Relaxed point defects in C (Fd-3m)

Each is one defect in a periodic cell, named by the atoms that it adds and removes. Nearby atoms may have rearranged, and its site needn't be the most stable one. Unless it was free, the lattice is the bulk crystal's, which may come from another functional.

Tl in place of one C atom (C127Tl, charge -1), loosely relaxed in r2SCAN:
128
Lattice="7.1207 -7.1207 0 7.1207 0 7.1207 0 -7.1207 7.1207" pbc="T T T"
C 4.862 -3.971 1.326
C 3.151 -2.26 1.327
C 6.456 -5.57 1.55
C 1.555 -0.668 1.557
C 3.991 -4.893 2.226
C 2.227 -3.129 2.227
C 7.599 -8.508 2.275
C 5.733 -6.643 2.275
C 6.68 -7.563 3.121
C 4.862 -5.793 3.148
C 8.455 -5.788 3.122
C 3.114 -4.008 3.111
C 6.684 -3.971 3.148
C 1.33 -2.26 3.148
C 4.899 -2.223 3.111
C 3.151 -0.439 3.148
C 7.57 -10.236 4.003
C 5.787 -8.455 4.004
C 9.348 -8.46 4.016
C 4.005 -6.673 4.002
C 7.565 -6.676 4.009
C 2.227 -4.892 3.99
C 5.781 -4.893 4.016
C 4.004 -3.116 4.003
C 6.677 -9.346 4.894
C 4.898 -7.567 4.894
C 8.457 -7.566 4.898
C 3.151 -5.792 4.859
C 6.677 -5.786 4.898
C 10.237 -5.786 4.894
C 1.33 -3.971 4.858
C 4.899 -4.008 4.896
C 8.458 -4.006 4.894
C 6.684 -2.26 4.859
C 3.114 -2.224 4.895
C 4.862 -0.438 4.858
C 7.599 -11.965 5.731
C 2.277 -6.64 5.729
C 5.787 -10.235 5.785
C 9.348 -10.223 5.78
C 4.006 -8.454 5.785
C 7.564 -8.455 5.785
C 11.112 -8.459 5.78
C 5.786 -6.676 5.785
C 9.344 -6.675 5.785
C 4.018 -4.893 5.78
C 7.566 -4.897 5.785
C 5.781 -3.129 5.78
C 1.555 -5.563 6.45
C 6.456 -0.661 6.456
C 6.679 -11.119 6.676
C 4.897 -9.346 6.673
C 8.456 -9.341 6.674
C 3.125 -7.564 6.676
C 6.677 -7.566 6.674
C 10.232 -7.566 6.674
C 4.902 -5.786 6.674
C 8.457 -5.786 6.674
C 12.009 -5.788 6.676
C 3.151 -3.971 6.68
C 6.677 -4.011 6.674
C 10.237 -4.006 6.673
C 4.862 -2.26 6.68
C 8.455 -2.234 6.676
C 9.399 -11.962 7.527
C 12.852 -8.508 7.53
Tl 7.575 -13.797 7.564
C 5.732 -11.964 7.597
C 4.005 -10.237 7.566
C 7.565 -10.231 7.563
C 11.125 -10.235 7.561
C 2.278 -8.511 7.6
C 5.786 -8.455 7.563
C 9.344 -8.455 7.564
C 4.01 -6.676 7.563
C 7.565 -6.676 7.563
C 11.12 -6.676 7.563
C 5.786 -4.897 7.564
C 9.344 -4.897 7.563
C 7.565 -3.121 7.563
C 8.455 -11.118 8.451
C 6.677 -9.341 8.453
C 10.237 -9.345 8.454
C 4.901 -7.566 8.453
C 8.457 -7.566 8.453
C 12.009 -7.564 8.451
C 3.125 -5.788 8.451
C 6.677 -5.786 8.453
C 10.232 -5.786 8.453
C 4.898 -4.006 8.454
C 8.457 -4.011 8.453
C 6.68 -2.233 8.451
C 11.127 -12.018 9.342
C 5.781 -10.223 9.347
C 9.344 -10.235 9.342
C 12.908 -10.238 9.342
C 4.018 -8.459 9.347
C 7.566 -8.455 9.342
C 11.124 -8.454 9.342
C 5.786 -6.675 9.342
C 9.344 -6.676 9.342
C 7.565 -4.897 9.342
C 9.398 -13.833 9.398
C 7.53 -11.962 9.398
C 10.236 -11.127 10.233
C 8.458 -9.345 10.233
C 12.019 -9.345 10.233
C 6.677 -7.566 10.229
C 10.237 -7.566 10.233
C 4.897 -5.785 10.233
C 8.456 -5.786 10.229
C 6.677 -4.006 10.233
C 11.125 -13.8 11.125
C 9.344 -12.019 11.125
C 12.908 -12.018 11.122
C 7.565 -10.236 11.124
C 11.126 -10.236 11.124
C 5.781 -8.459 11.111
C 9.344 -8.454 11.122
C 7.565 -6.676 11.118
C 12.019 -11.128 12.015
C 10.236 -9.345 12.015
C 8.454 -7.564 12.005
C 6.679 -5.788 12.006
C 7.53 -8.51 12.849
C 12.853 -13.829 12.852
C 11.124 -12.018 12.906
C 9.344 -10.238 12.906

Tl in place of one C atom (C127Tl, charge +1, atomic moments summing to 1.6 μB), loosely relaxed in r2SCAN:
128
Lattice="7.1207 -7.1207 0 7.1207 0 7.1207 0 -7.1207 7.1207" pbc="T T T"
C 4.867 -3.974 1.334
C 3.15 -2.261 1.337
C 6.445 -5.566 1.556
C 1.531 -0.686 1.577
C 3.995 -4.893 2.226
C 2.229 -3.132 2.23
C 7.59 -8.524 2.292
C 5.744 -6.665 2.268
C 6.682 -7.571 3.134
C 4.867 -5.786 3.145
C 8.457 -5.794 3.131
C 3.117 -4.008 3.111
C 6.673 -3.975 3.144
C 4.899 -2.224 3.111
C 1.334 -2.267 3.156
C 3.15 -0.448 3.15
C 7.567 -10.236 4.003
C 5.783 -8.458 4.01
C 9.35 -8.463 4.02
C 4.007 -6.676 4
C 7.565 -6.678 4.016
C 2.229 -4.889 3.987
C 5.782 -4.893 4.016
C 4.007 -3.116 4.003
C 6.677 -9.345 4.895
C 4.896 -7.566 4.896
C 8.458 -7.568 4.902
C 3.15 -5.783 4.856
C 6.676 -5.787 4.901
C 10.237 -5.787 4.896
C 1.333 -3.964 4.851
C 4.899 -4.008 4.895
C 8.458 -4.008 4.896
C 6.673 -2.256 4.862
C 3.117 -2.223 4.896
C 4.867 -0.445 4.861
C 7.589 -11.949 5.714
C 2.272 -6.644 5.725
C 5.783 -10.231 5.782
C 9.349 -10.221 5.777
C 4.003 -8.455 5.785
C 7.564 -8.454 5.786
C 11.116 -8.459 5.78
C 5.785 -6.677 5.786
C 9.344 -6.675 5.786
C 4.017 -4.891 5.778
C 7.566 -4.898 5.786
C 5.782 -3.128 5.781
C 1.531 -5.545 6.429
C 6.445 -0.665 6.45
C 6.682 -11.108 6.668
C 4.896 -9.344 6.674
C 8.458 -9.338 6.672
C 3.123 -7.561 6.678
C 6.676 -7.565 6.675
C 10.232 -7.566 6.673
C 4.9 -5.785 6.673
C 8.456 -5.787 6.675
C 12.003 -5.788 6.675
C 3.149 -3.97 6.67
C 6.676 -4.012 6.674
C 10.236 -4.008 6.674
C 4.867 -2.257 6.672
C 8.456 -2.242 6.681
C 9.391 -11.961 7.533
Tl 7.605 -13.797 7.564
C 5.745 -11.973 7.574
C 4.007 -10.239 7.563
C 7.564 -10.225 7.561
C 11.128 -10.234 7.564
C 2.271 -8.512 7.595
C 5.785 -8.454 7.563
C 9.344 -8.454 7.564
C 12.865 -8.499 7.553
C 4.01 -6.676 7.563
C 7.564 -6.676 7.563
C 11.118 -6.676 7.563
C 5.785 -4.898 7.564
C 9.344 -4.898 7.563
C 7.565 -3.127 7.566
C 8.456 -11.11 8.446
C 3.123 -5.791 8.449
C 6.676 -9.339 8.453
C 10.236 -9.344 8.453
C 4.9 -7.567 8.454
C 8.456 -7.565 8.452
C 12.003 -7.564 8.452
C 6.676 -5.787 8.452
C 10.232 -5.785 8.454
C 4.896 -4.008 8.453
C 8.458 -4.014 8.455
C 6.682 -2.244 8.459
C 11.124 -12.018 9.342
C 5.782 -10.224 9.346
C 9.345 -10.233 9.343
C 12.903 -10.242 9.345
C 4.017 -8.461 9.349
C 7.566 -8.454 9.341
C 11.122 -8.457 9.344
C 5.785 -6.675 9.341
C 9.344 -6.676 9.341
C 7.564 -4.898 9.341
C 9.392 -13.829 9.402
C 7.555 -11.975 9.387
C 10.235 -11.128 10.232
C 8.458 -9.344 10.231
C 12.017 -9.347 10.234
C 6.676 -7.565 10.226
C 10.236 -7.565 10.231
C 4.896 -5.786 10.231
C 8.458 -5.784 10.225
C 6.677 -4.007 10.232
C 11.128 -13.797 11.127
C 9.346 -12.017 11.128
C 12.903 -12.015 11.117
C 7.571 -10.236 11.124
C 11.123 -10.236 11.124
C 5.782 -8.458 11.111
C 9.345 -8.455 11.119
C 7.565 -6.673 11.111
C 12.017 -11.126 12.013
C 10.235 -9.345 12.015
C 8.457 -7.558 11.996
C 6.681 -5.78 11.993
C 12.864 -13.808 12.858
C 11.122 -12.015 12.903
C 9.345 -10.24 12.905
C 7.555 -8.498 12.861

Tl in place of one C atom (C127Tl, charge +3, atomic moments summing to 1.6 μB), loosely relaxed in r2SCAN:
128
Lattice="7.1207 -7.1207 0 7.1207 0 7.1207 0 -7.1207 7.1207" pbc="T T T"
C 4.855 -3.968 1.346
C 3.15 -2.26 1.344
C 6.435 -5.556 1.564
C 1.572 -0.684 1.573
C 3.99 -4.891 2.228
C 2.228 -3.129 2.228
C 7.583 -8.504 2.271
C 5.743 -6.662 2.268
C 6.68 -7.563 3.133
C 8.456 -5.792 3.134
C 3.109 -4.006 3.113
C 6.65 -3.974 3.146
C 1.337 -2.261 3.149
C 4.893 -2.224 3.112
C 3.15 -0.455 3.148
C 4.855 -5.774 3.15
C 7.566 -10.236 4.003
C 5.785 -8.458 4.007
C 9.349 -8.461 4.017
C 4.006 -6.681 4.001
C 7.566 -6.677 4.016
C 2.228 -4.891 3.99
C 5.78 -4.894 4.018
C 4.006 -3.116 4.003
C 6.677 -9.345 4.895
C 4.899 -7.565 4.895
C 8.456 -7.567 4.902
C 3.15 -5.777 4.858
C 6.676 -5.786 4.902
C 10.233 -5.787 4.896
C 1.337 -3.97 4.857
C 4.893 -4.007 4.894
C 8.456 -4.008 4.896
C 6.65 -2.257 4.861
C 3.109 -2.226 4.893
C 4.855 -0.457 4.856
C 7.583 -11.969 5.735
C 2.278 -6.664 5.734
C 5.785 -10.233 5.781
C 9.349 -10.223 5.778
C 4.012 -8.458 5.781
C 7.565 -8.455 5.785
C 11.111 -8.461 5.778
C 5.788 -6.677 5.785
C 9.344 -6.675 5.786
C 4.021 -4.892 5.779
C 7.567 -4.898 5.786
C 5.78 -3.13 5.781
C 1.572 -5.548 6.433
C 6.435 -0.675 6.442
C 6.68 -11.108 6.676
C 4.899 -9.345 6.674
C 8.456 -9.339 6.672
C 3.137 -7.563 6.676
C 6.677 -7.565 6.675
C 10.226 -7.567 6.673
C 4.904 -5.785 6.673
C 8.454 -5.787 6.675
C 11.992 -5.789 6.677
C 3.149 -3.971 6.663
C 6.676 -4.013 6.673
C 10.233 -4.008 6.674
C 4.855 -2.263 6.66
C 8.456 -2.246 6.679
Tl 7.584 -13.796 7.564
C 5.743 -11.972 7.575
C 9.398 -11.968 7.553
C 4.006 -10.238 7.557
C 7.566 -10.224 7.562
C 11.127 -10.234 7.57
C 2.278 -8.504 7.574
C 5.788 -8.455 7.562
C 9.344 -8.454 7.564
C 12.864 -8.5 7.551
C 4.021 -6.676 7.563
C 7.566 -6.676 7.563
C 11.114 -6.676 7.563
C 5.788 -4.897 7.565
C 9.344 -4.898 7.563
C 7.566 -3.127 7.565
C 8.456 -11.106 8.448
C 6.676 -9.339 8.454
C 10.233 -9.344 8.453
C 4.904 -7.567 8.454
C 8.454 -7.565 8.452
C 11.992 -7.562 8.45
C 3.138 -5.789 8.451
C 6.677 -5.787 8.452
C 10.226 -5.785 8.454
C 4.899 -4.007 8.453
C 8.456 -4.013 8.455
C 6.681 -2.244 8.451
C 11.133 -12.014 9.346
C 5.78 -10.222 9.346
C 9.349 -10.232 9.345
C 12.905 -10.24 9.345
C 4.021 -8.46 9.348
C 7.567 -8.454 9.341
C 11.122 -8.458 9.345
C 5.788 -6.675 9.341
C 9.343 -6.676 9.341
C 7.565 -4.897 9.342
C 9.399 -13.808 9.393
C 7.569 -11.982 9.378
C 10.237 -11.127 10.233
C 8.456 -9.343 10.231
C 12.017 -9.346 10.233
C 6.676 -7.566 10.225
C 10.233 -7.565 10.231
C 4.899 -5.786 10.232
C 8.456 -5.785 10.225
C 6.677 -4.007 10.232
C 11.127 -13.791 11.125
C 9.349 -12.015 11.128
C 12.905 -12.015 11.119
C 7.581 -10.236 11.124
C 11.127 -10.236 11.124
C 5.78 -8.458 11.109
C 9.349 -8.458 11.119
C 7.566 -6.675 11.111
C 12.017 -11.127 12.014
C 10.237 -9.346 12.014
C 8.456 -7.56 11.993
C 6.68 -5.789 11.994
C 12.863 -13.81 12.859
C 11.122 -12.015 12.902
C 9.349 -10.24 12.902
C 7.569 -8.49 12.869

Tl in place of one C atom (C127Tl, atomic moments summing to 0.8 μB), loosely relaxed in r2SCAN:
128
Lattice="7.1207 -7.1207 0 7.1207 0 7.1207 0 -7.1207 7.1207" pbc="T T T"
C 4.859 -3.972 1.327
C 3.152 -2.259 1.329
C 6.431 -5.581 1.54
C 1.547 -0.664 1.557
C 3.99 -4.891 2.226
C 2.228 -3.127 2.227
C 7.599 -8.511 2.28
C 5.728 -6.655 2.271
C 6.68 -7.567 3.124
C 4.859 -5.79 3.146
C 8.457 -5.795 3.122
C 3.113 -4.006 3.11
C 6.672 -3.979 3.138
C 1.33 -2.26 3.149
C 4.898 -2.223 3.111
C 3.153 -0.441 3.148
C 7.571 -10.235 4.003
C 5.785 -8.455 4.005
C 9.349 -8.46 4.016
C 4.005 -6.673 4
C 7.563 -6.677 4.009
C 2.228 -4.89 3.989
C 5.779 -4.894 4.014
C 4.005 -3.114 4.003
C 6.677 -9.345 4.892
C 4.897 -7.566 4.893
C 8.456 -7.566 4.898
C 3.153 -5.788 4.857
C 6.676 -5.785 4.897
C 10.233 -5.785 4.892
C 1.33 -3.969 4.856
C 4.898 -4.006 4.894
C 8.456 -4.005 4.894
C 3.113 -2.222 4.895
C 6.672 -2.249 4.867
C 4.859 -0.439 4.859
C 7.598 -11.959 5.725
C 2.283 -6.638 5.725
C 5.785 -10.233 5.782
C 9.348 -10.222 5.778
C 4.007 -8.453 5.784
C 7.563 -8.454 5.784
C 11.11 -8.458 5.779
C 5.786 -6.676 5.784
C 9.341 -6.674 5.784
C 4.019 -4.89 5.778
C 7.564 -4.896 5.784
C 5.78 -3.125 5.782
C 1.547 -5.564 6.448
C 6.431 -0.647 6.465
C 6.68 -11.115 6.671
C 4.897 -9.345 6.672
C 8.455 -9.34 6.672
C 3.129 -7.562 6.675
C 6.676 -7.565 6.673
C 10.227 -7.565 6.672
C 4.903 -5.784 6.672
C 8.454 -5.785 6.673
C 11.996 -5.785 6.673
C 3.152 -3.97 6.676
C 6.676 -4.008 6.674
C 10.233 -4.004 6.673
C 4.86 -2.257 6.677
C 8.457 -2.233 6.683
C 9.403 -11.96 7.526
C 12.85 -8.501 7.543
Tl 7.6 -13.795 7.563
C 5.729 -11.969 7.582
C 4.005 -10.237 7.564
C 7.563 -10.23 7.56
C 11.125 -10.233 7.561
C 2.283 -8.51 7.6
C 5.786 -8.454 7.562
C 9.341 -8.454 7.563
C 4.014 -6.675 7.563
C 7.563 -6.675 7.563
C 11.112 -6.674 7.563
C 5.786 -4.895 7.564
C 9.341 -4.895 7.562
C 7.563 -3.12 7.565
C 8.457 -11.117 8.443
C 6.676 -9.341 8.452
C 10.233 -9.345 8.453
C 4.903 -7.565 8.453
C 8.454 -7.565 8.452
C 11.996 -7.564 8.453
C 3.129 -5.788 8.45
C 6.676 -5.785 8.453
C 10.227 -5.784 8.453
C 4.897 -4.005 8.454
C 8.456 -4.009 8.454
C 6.68 -2.234 8.455
C 11.127 -12.017 9.341
C 5.78 -10.225 9.343
C 9.342 -10.235 9.341
C 12.905 -10.237 9.343
C 4.02 -8.459 9.348
C 7.564 -8.454 9.341
C 11.118 -8.456 9.344
C 5.786 -6.674 9.342
C 9.341 -6.675 9.342
C 7.563 -4.895 9.342
C 9.404 -13.832 9.401
C 7.547 -11.983 9.376
C 10.234 -11.127 10.231
C 8.456 -9.344 10.232
C 12.016 -9.345 10.233
C 6.676 -7.564 10.228
C 10.233 -7.565 10.233
C 4.897 -5.784 10.232
C 8.456 -5.783 10.227
C 6.677 -4.004 10.233
C 11.126 -13.797 11.126
C 9.342 -12.017 11.124
C 12.905 -12.015 11.12
C 7.566 -10.235 11.123
C 11.123 -10.235 11.123
C 5.779 -8.455 11.112
C 9.342 -8.453 11.122
C 7.563 -6.672 11.116
C 12.016 -11.125 12.013
C 10.234 -9.343 12.015
C 8.457 -7.554 12.003
C 6.68 -5.783 12.001
C 12.849 -13.814 12.855
C 11.118 -12.014 12.902
C 9.342 -10.235 12.905
C 7.547 -8.486 12.87

Tl in place of one C atom (C127Tl, charge +2, atomic moments summing to 2.4 μB), loosely relaxed in r2SCAN:
128
Lattice="7.1207 -7.1207 0 7.1207 0 7.1207 0 -7.1207 7.1207" pbc="T T T"
C 4.862 -3.971 1.338
C 3.15 -2.26 1.341
C 6.445 -5.554 1.566
C 1.571 -0.68 1.569
C 3.991 -4.892 2.227
C 2.228 -3.129 2.228
C 7.582 -8.504 2.271
C 5.737 -6.662 2.272
C 6.68 -7.564 3.132
C 4.861 -5.781 3.148
C 8.455 -5.789 3.133
C 3.115 -4.007 3.112
C 6.669 -3.971 3.148
C 1.339 -2.26 3.148
C 4.897 -2.224 3.112
C 3.15 -0.452 3.147
C 7.565 -10.236 4.003
C 5.784 -8.458 4.007
C 9.349 -8.461 4.017
C 4.004 -6.679 4.003
C 7.565 -6.676 4.016
C 2.228 -4.891 3.99
C 5.78 -4.893 4.018
C 4.005 -3.116 4.003
C 6.678 -9.345 4.895
C 4.899 -7.566 4.895
C 8.458 -7.567 4.901
C 3.15 -5.779 4.859
C 6.676 -5.785 4.901
C 10.235 -5.786 4.895
C 1.339 -3.971 4.858
C 4.897 -4.007 4.895
C 8.457 -4.008 4.896
C 6.668 -2.26 4.858
C 3.115 -2.225 4.894
C 4.861 -0.45 4.857
C 7.581 -11.968 5.735
C 2.273 -6.663 5.736
C 5.784 -10.232 5.781
C 9.348 -10.223 5.778
C 4.01 -8.458 5.782
C 7.564 -8.454 5.785
C 11.111 -8.46 5.779
C 5.787 -6.677 5.786
C 9.343 -6.675 5.786
C 4.019 -4.892 5.779
C 7.566 -4.898 5.786
C 5.78 -3.13 5.78
C 1.571 -5.551 6.438
C 6.444 -0.678 6.44
C 6.68 -11.108 6.675
C 4.899 -9.344 6.673
C 8.457 -9.339 6.673
C 3.135 -7.563 6.676
C 6.678 -7.565 6.675
C 10.23 -7.567 6.673
C 4.904 -5.785 6.673
C 8.456 -5.787 6.675
C 11.999 -5.789 6.676
C 3.15 -3.972 6.666
C 6.676 -4.013 6.673
C 10.235 -4.008 6.674
C 4.861 -2.261 6.667
C 8.455 -2.244 6.676
Tl 7.564 -13.794 7.566
C 5.737 -11.967 7.576
C 9.394 -11.969 7.551
C 4.004 -10.236 7.56
C 7.565 -10.224 7.563
C 11.125 -10.236 7.567
C 2.273 -8.503 7.576
C 5.787 -8.454 7.562
C 9.343 -8.454 7.564
C 12.857 -8.506 7.55
C 4.017 -6.676 7.563
C 7.565 -6.676 7.563
C 11.114 -6.676 7.563
C 5.787 -4.898 7.564
C 9.343 -4.898 7.563
C 7.565 -3.127 7.564
C 8.455 -11.107 8.451
C 6.676 -9.339 8.454
C 10.235 -9.344 8.453
C 4.904 -7.567 8.454
C 8.456 -7.565 8.452
C 11.999 -7.563 8.451
C 3.135 -5.789 8.451
C 6.678 -5.787 8.452
C 10.23 -5.785 8.454
C 4.899 -4.008 8.453
C 8.458 -4.013 8.454
C 6.68 -2.243 8.451
C 11.13 -12.015 9.345
C 5.78 -10.222 9.347
C 9.347 -10.232 9.345
C 12.905 -10.24 9.345
C 4.019 -8.46 9.348
C 7.566 -8.454 9.341
C 11.122 -8.457 9.345
C 5.787 -6.675 9.341
C 9.343 -6.677 9.341
C 7.564 -4.898 9.342
C 9.394 -13.81 9.392
C 7.555 -11.967 9.393
C 10.237 -11.127 10.233
C 8.457 -9.344 10.231
C 12.018 -9.346 10.234
C 6.676 -7.566 10.226
C 10.235 -7.565 10.232
C 4.899 -5.786 10.232
C 8.457 -5.785 10.226
C 6.678 -4.007 10.232
C 11.125 -13.794 11.123
C 9.347 -12.015 11.129
C 12.905 -12.015 11.119
C 7.572 -10.236 11.124
C 11.125 -10.236 11.124
C 5.78 -8.459 11.109
C 9.347 -8.457 11.119
C 7.565 -6.676 11.112
C 12.018 -11.127 12.014
C 10.237 -9.346 12.014
C 8.455 -7.563 11.995
C 6.68 -5.788 11.995
C 12.857 -13.81 12.854
C 11.121 -12.015 12.902
C 9.347 -10.241 12.903
C 7.554 -8.506 12.854
